Relaxed crystal structures

HgGa2Se2 (R-3m), relaxed in vdW-DF3-opt2:
{"group": "R-3m", "cell": {"a": 3.782, "c": 32.762}, "sites": [["Hg", "3a", 0, 0, 0], ["Ga", "6c", 0, 0, 0.4627], ["Se", "6c", 0, 0, 0.2402]]}

HgGa2S2 (R-3m), relaxed in vdW-DF3-opt2:
{"group": "R-3m", "cell": {"a": 3.598, "c": 32.378}, "sites": [["Hg", "3a", 0, 0, 0], ["Ga", "6c", 0, 0, 0.4622], ["S", "6c", 0, 0, 0.2384]]}

HgGa2Te2 (R-3m), relaxed in vdW-DF3-opt2:
{"group": "R-3m", "cell": {"a": 4.108, "c": 33.006}, "sites": [["Hg", "3a", 0, 0, 0], ["Ga", "6c", 0, 0, 0.463], ["Te", "6c", 0, 0, 0.2424]]}

HgAl2Se2 (R-3m), relaxed in vdW-DF3-opt2:
{"group": "R-3m", "cell": {"a": 3.748, "c": 33.538}, "sites": [["Hg", "3a", 0, 0, 0], ["Al", "6c", 0, 0, 0.4617], ["Se", "6c", 0, 0, 0.24]]}

AlSe (R-3m), relaxed in vdW-DF3-opt2:
{"group": "R-3m", "cell": {"a": 3.768, "c": 24.378}, "sites": [["Al", "6c", 0, 0, 0.4473], ["Se", "6c", 0, 0, 0.2671]]}

HgIn2Se2 (R-3m), relaxed in vdW-DF3-opt2:
{"group": "R-3m", "cell": {"a": 4.033, "c": 33.342}, "sites": [["Hg", "3a", 0, 0, 0], ["In", "6c", 0, 0, 0.458], ["Se", "6c", 0, 0, 0.2477]]}

GaTe (R-3m), relaxed in vdW-DF3-opt2:
{"group": "R-3m", "cell": {"a": 4.117, "c": 25.02}, "sites": [["Ga", "6c", 0, 0, 0.4512], ["Te", "6c", 0, 0, 0.2663]]}

HgAl2S2 (R-3m), relaxed in vdW-DF3-opt2:
{"group": "R-3m", "cell": {"a": 3.561, "c": 32.995}, "sites": [["Hg", "3a", 0, 0, 0], ["Al", "6c", 0, 0, 0.4609], ["S", "6c", 0, 0, 0.2384]]}
